Relaxed structures: P63/mmc Hf(10-10) on R-3m B6P(10-11)

5 cells of Hf(10-10) on 3 of B6P(10-11), with [1-21-3] along [1-210]; the film is strained by +0.9% and −4.5% in the plane and +1.1% along its normal. The learned potential PET-MAD placed the film on the substrate, for up to three pairs of terminations. DFT then relaxed up to 6 Å on each side of the interface, with the rest of the substrate held and the rest of the film rigid, and the same atoms of each slab alone.

The interface (B144Hf50P24), relaxed in r2SCAN+rVV10:
218
Lattice="-3.4073 4.905 0 -8.8878 -9.8099 0 0 0 44.8" pbc="T T F"
P -7.839 -5.45 6.583
P -6.013 -0.545 6.583
P -0.778 -0.545 6.583
B -10.567 -7.341 7.373
B -10.096 -3.379 7.429
B -4.862 -3.379 7.429
B -8.741 -2.436 7.373
B -3.507 -2.436 7.373
B -3.035 1.526 7.429
B -6.869 -6.606 7.782
B -8.587 -4.135 7.781
B -5.042 -1.701 7.782
B -6.76 0.77 7.781
B -1.526 0.77 7.781
B -3.215 3.204 7.782
B -7.772 -7.892 8.726
B -9.465 -7.773 8.654
B -10.587 -6.157 8.655
B -10.112 -4.529 8.727
B -4.878 -4.529 8.727
B -5.945 -2.987 8.726
B -7.638 -2.869 8.654
B -8.76 -1.252 8.655
B -3.526 -1.252 8.655
B -3.051 0.376 8.727
B -4.118 1.918 8.726
B -5.811 2.037 8.654
B -6.814 -6.658 9.561
B -8.619 -4.062 9.56
B -4.987 -1.753 9.561
B -6.792 0.843 9.56
B -1.558 0.843 9.56
B -3.161 3.152 9.561
B -10.48 -7.28 10.024
B -8.653 -2.376 10.024
B -3.419 -2.376 10.024
B -10.112 -3.388 10.208
B -4.878 -3.388 10.208
B -3.051 1.517 10.208
P -7.798 -5.417 10.614
P -5.971 -0.512 10.614
P -0.737 -0.512 10.614
P -9.483 -6.588 11.5
P -7.656 -1.683 11.5
P -2.422 -1.683 11.5
B -10.571 -3.707 11.872
B -5.337 -3.707 11.872
B -3.51 1.198 11.872
B -12.042 -4.729 12.08
B -6.808 -4.729 12.08
B -4.981 0.176 12.08
B -8.659 -7.953 12.548
B -10.475 -5.339 12.548
B -5.241 -5.339 12.548
B -6.832 -3.048 12.548
B -3.414 -0.434 12.548
B -5.005 1.857 12.548
B -7.163 -7.471 13.36
B -9.501 -4.106 13.36
B -4.267 -4.106 13.36
B -5.337 -2.566 13.36
B -2.44 0.799 13.36
B -3.51 2.339 13.36
B -6.712 -5.804 13.481
B -7.782 -4.264 13.481
B -4.885 -0.899 13.481
B -5.955 0.641 13.481
B -0.721 0.641 13.481
B -3.058 4.006 13.481
B -8.635 -7.936 14.293
B -10.45 -5.322 14.293
B -5.216 -5.322 14.293
B -6.808 -3.031 14.293
B -3.39 -0.417 14.293
B -4.981 1.874 14.293
B -10.475 -3.641 14.761
B -5.241 -3.641 14.761
B -3.414 1.264 14.761
B -11.946 -4.662 14.969
B -6.712 -4.662 14.969
B -4.885 0.242 14.969
P -9.626 -6.687 15.341
P -7.8 -1.782 15.341
P -2.565 -1.782 15.341
P -9.483 -2.952 16.238
P -4.249 -2.952 16.238
P -2.422 1.953 16.238
B -7.163 -4.976 16.61
B -5.337 -0.071 16.61
B -0.103 -0.071 16.61
B -8.635 -5.998 16.818
B -6.808 -1.093 16.818
B -1.574 -1.093 16.818
B -7.068 -6.608 17.286
B -8.659 -4.317 17.286
B -5.241 -1.703 17.286
B -6.832 0.588 17.286
B -1.598 0.588 17.286
B -3.414 3.202 17.286
B -8.99 -8.74 18.097
B -11.328 -5.375 18.097
B -6.094 -5.375 18.097
B -7.163 -3.835 18.097
B -4.267 -0.47 18.097
B -5.337 1.07 18.097
B -8.539 -7.073 18.219
B -9.608 -5.533 18.219
B -6.712 -2.168 18.219
B -7.782 -0.628 18.219
B -2.548 -0.628 18.219
B -4.885 2.737 18.219
B -7.043 -6.591 19.031
B -8.635 -4.3 19.031
B -5.216 -1.686 19.031
B -6.808 0.605 19.031
B -1.574 0.605 19.031
B -3.39 3.219 19.031
B -7.068 -4.91 19.499
B -5.241 -0.005 19.499
B -0.007 -0.005 19.499
B -8.539 -5.932 19.707
B -6.712 -1.027 19.707
B -1.478 -1.027 19.707
P -9.627 -3.05 20.07
P -4.381 -3.046 20.073
P -2.566 1.855 20.067
P -11.31 -4.218 20.971
P -6.061 -4.225 20.964
P -4.248 0.687 20.983
B -7.164 -1.357 21.348
B -8.996 -6.25 21.358
B -1.944 -1.338 21.366
B -10.473 -7.26 21.542
B -8.642 -2.37 21.553
B -3.394 -2.374 21.564
B -8.9 -7.887 22.015
B -10.493 -5.57 22.033
B -5.239 -5.575 22.024
B -7.058 -3 22.02
B -3.453 -0.685 22.047
B -5.222 1.935 22.052
B -6.093 -1.75 22.831
B -7.126 -0.222 22.823
B -1.959 -0.215 22.849
B -6.206 -6.77 22.944
B -7.949 -6.653 22.876
B -8.991 -5.139 22.87
B -8.524 -3.46 22.937
B -3.28 -3.473 22.936
B -1.494 1.427 22.896
B -2.581 3.017 22.933
B -4.307 3.203 22.889
B -4.382 -1.928 22.951
B -8.902 -7.922 23.771
B -10.482 -5.559 23.793
B -5.184 -5.53 23.79
B -7.025 -2.988 23.773
B -3.442 -0.676 23.817
B -5.221 1.946 23.817
B -7.021 -1.287 24.235
B -10.463 -7.296 24.296
B -8.979 -6.263 24.289
B -8.537 -2.281 24.306
B -1.925 -1.246 24.333
B -3.328 -2.377 24.382
P -11.403 -4.264 24.928
P -6.105 -4.267 24.95
P -4.351 0.626 24.979
Hf -8.774 -4.246 25.574
Hf -3.513 3.122 25.622
Hf -7.06 -6.721 25.711
Hf -5.113 -1.926 25.749
Hf -7.693 -1.343 26.474
Hf -9.858 -6.971 26.565
Hf -2.332 0.186 26.655
Hf -5.857 0.995 27.17
Hf -6.328 -4.262 27.533
Hf -11.449 -4.231 27.491
Hf -9.025 -2.225 28.79
Hf -3.167 3.032 28.77
Hf -8.597 -6.364 28.961
Hf -5.884 -1.73 28.952
Hf -2.823 -1.642 29.043
Hf -4.198 -4.281 29.822
Hf -1.242 0.756 29.837
Hf -4.517 0.721 29.989
Hf -10.555 -4.307 30.179
Hf -7.193 -4.213 30.242
Hf -10.321 -6.67 31.812
Hf -7.18 -6.67 31.812
Hf -7.447 -1.765 31.812
Hf -4.307 -1.765 31.812
Hf -4.574 3.14 31.812
Hf -8.617 -9.122 32.782
Hf -8.883 -4.217 32.782
Hf -5.743 -4.217 32.782
Hf -6.01 0.688 32.782
Hf -2.869 0.688 32.782
Hf -8.757 -6.666 34.577
Hf -9.024 -1.761 34.577
Hf -5.883 -1.761 34.577
Hf -2.743 -1.761 34.577
Hf -3.01 3.144 34.577
Hf -10.463 -4.213 35.599
Hf -7.322 -4.213 35.599
Hf -4.182 -4.213 35.599
Hf -4.448 0.691 35.599
Hf -1.308 0.691 35.599
Hf -10.335 -6.667 37.351
Hf -7.195 -6.667 37.351
Hf -7.462 -1.762 37.351
Hf -4.321 -1.762 37.351
Hf -4.588 3.143 37.351
Hf -8.632 -9.117 38.318
Hf -8.899 -4.213 38.318
Hf -5.759 -4.213 38.318
Hf -6.026 0.692 38.318
Hf -2.885 0.692 38.318

The strained slab of P63/mmc Hf(10-10) alone (Hf50), relaxed in r2SCAN+rVV10:
50
Lattice="-3.4073 4.905 0 -8.8878 -9.8099 0 0 0 25.6" pbc="T T F"
Hf -10.53 -6.551 6.818
Hf -7.388 -6.553 6.817
Hf -7.658 -1.645 6.818
Hf -4.513 -1.649 6.818
Hf -4.784 3.26 6.819
Hf -8.826 -9.005 7.735
Hf -9.092 -4.1 7.732
Hf -5.952 -4.1 7.734
Hf -6.218 0.804 7.734
Hf -3.079 0.806 7.732
Hf -8.956 -6.552 9.517
Hf -9.223 -1.648 9.518
Hf -6.082 -1.647 9.518
Hf -2.942 -1.647 9.518
Hf -3.208 3.257 9.518
Hf -10.659 -4.1 10.516
Hf -7.519 -4.1 10.516
Hf -4.379 -4.1 10.516
Hf -4.645 0.805 10.516
Hf -1.504 0.805 10.516
Hf -10.523 -6.553 12.322
Hf -7.383 -6.553 12.322
Hf -7.649 -1.648 12.322
Hf -4.509 -1.648 12.322
Hf -4.776 3.257 12.322
Hf -8.819 -9.006 13.292
Hf -9.086 -4.101 13.292
Hf -5.945 -4.101 13.292
Hf -6.212 0.804 13.292
Hf -3.071 0.804 13.292
Hf -8.959 -6.55 15.086
Hf -9.226 -1.645 15.086
Hf -6.086 -1.645 15.086
Hf -2.945 -1.645 15.086
Hf -3.212 3.26 15.086
Hf -10.665 -4.097 16.109
Hf -7.524 -4.097 16.109
Hf -4.384 -4.097 16.109
Hf -4.651 0.808 16.109
Hf -1.51 0.808 16.109
Hf -10.538 -6.551 17.861
Hf -7.397 -6.551 17.861
Hf -7.664 -1.646 17.861
Hf -4.524 -1.646 17.861
Hf -4.79 3.259 17.861
Hf -8.835 -9.001 18.828
Hf -9.101 -4.096 18.828
Hf -5.961 -4.096 18.828
Hf -6.228 0.809 18.828
Hf -3.087 0.809 18.828
